Relaxed crystal structures

KBaNiF7 (P21), relaxed in r2SCAN+U:
{"group": "P2_1", "cell": {"a": 6.561, "b": 7.322, "c": 7.408, "beta": 104.22}, "sites": [["Ni", "2a", 0.2751, 0, -0.0005], ["Ba", "2a", 0.9401, 0.0317, 0.2881], ["K", "2a", 0.3826, 0.4954, 0.2775], ["F", "2a", 0.1212, 0.3199, 0.4655], ["F", "2a", 0.9954, -0.0021, 0.9416], ["F", "2a", 0.5536, 0.0004, 0.0608], ["F", "2a", 0.2725, 0.1682, 0.1709], ["F", "2a", 0.2677, 0.8344, 0.1783], ["F", "2a", 0.2708, 0.1661, 0.8264], ["F", "2a", 0.2812, 0.8317, 0.8278]]}

KBaNiF7 (P21/m), no spin, relaxed in r2SCAN+U:
{"group": "P2_1/m", "cell": {"a": 7.179, "b": 5.148, "c": 8.826, "beta": 111.56}, "sites": [["K", "2e", 0.1879, 0.25, 0.4252], ["Ba", "2e", 0.7456, 0.25, 0.9326], ["Ni", "2e", 0.65, 0.25, 0.292], ["F", "2e", 0.1104, 0.25, 0.1], ["F", "2e", 0.4813, 0.25, 0.084], ["F", "2e", 0.8212, 0.25, 0.4969], ["F", "4f", 0.2043, 0.5118, 0.7582], ["F", "4f", 0.4974, 0.5082, 0.6614]]}

KBaNiF7 (P21/m), relaxed in r2SCAN+U:
{"group": "P2_1/m", "cell": {"a": 7.176, "b": 5.147, "c": 8.825, "beta": 111.54}, "sites": [["K", "2e", 0.1879, 0.25, 0.4253], ["Ba", "2e", 0.7456, 0.25, 0.9325], ["Ni", "2e", 0.65, 0.25, 0.2919], ["F", "2e", 0.1104, 0.25, 0.1], ["F", "2e", 0.4813, 0.25, 0.084], ["F", "2e", 0.8212, 0.25, 0.4968], ["F", "4f", 0.2042, 0.5118, 0.7582], ["F", "4f", 0.4974, 0.5082, 0.6614]]}

TlNiF7 (P21), relaxed in r2SCAN+U:
{"group": "P2_1", "cell": {"a": 5.535, "b": 5.178, "c": 7.762, "beta": 100.74}, "sites": [["Tl", "2a", 0.1729, 0.25, 0.1843], ["Ni", "2a", 0.307, 0.2352, 0.7179], ["F", "2a", 0.2333, 0.2416, 0.4851], ["F", "2a", 0.389, 0.2206, 0.9503], ["F", "2a", 0.1539, -0.0651, 0.7165], ["F", "2a", 0.5805, 0.0666, 0.6969], ["F", "2a", 0.0251, 0.3996, 0.7155], ["F", "2a", 0.472, 0.5341, 0.7188], ["F", "2a", 0.9082, 0.1108, 0.9745]]}

NiScF7 (P21), relaxed in r2SCAN+U:
{"group": "P2_1", "cell": {"a": 5.433, "b": 5.1, "c": 7.84, "beta": 107.77}, "sites": [["Sc", "2a", 0.1263, 0.25, 0.2018], ["Ni", "2a", 0.3399, 0.2604, 0.7246], ["F", "2a", 0.2806, 0.2561, 0.4851], ["F", "2a", 0.4094, 0.2748, 0.9551], ["F", "2a", 0.1576, -0.0337, 0.7116], ["F", "2a", 0.6289, 0.0774, 0.7493], ["F", "2a", 0.0548, 0.4475, 0.6906], ["F", "2a", 0.5148, 0.5571, 0.7301], ["F", "2a", 1.0416, -0.0278, 1.0117]]}

LuNiF7 (P21), no spin, relaxed in r2SCAN+U:
{"group": "P2_1", "cell": {"a": 5.604, "b": 5.192, "c": 7.696, "beta": 100.78}, "sites": [["Lu", "2a", 0.1659, 0.25, 0.1865], ["Ni", "2a", 0.3051, 0.2358, 0.7209], ["F", "2a", 0.2509, 0.247, 0.4866], ["F", "2a", 0.3732, 0.2171, 0.956], ["F", "2a", 0.1356, -0.0551, 0.7103], ["F", "2a", 0.566, 0.0502, 0.7113], ["F", "2a", 0.0342, 0.4182, 0.7121], ["F", "2a", 0.4874, 0.5195, 0.7312], ["F", "2a", 0.9242, 0.0879, 0.9721]]}

K2NiF6 (Fm-3m), relaxed in r2SCANh:
{"group": "Fm-3m", "cell": {"a": 8.031}, "sites": [["K", "8c", 0.25, 0.25, 0.25], ["Ni", "4a", 0, 0, 0], ["F", "24e", 0.2199, 0, 0]]}
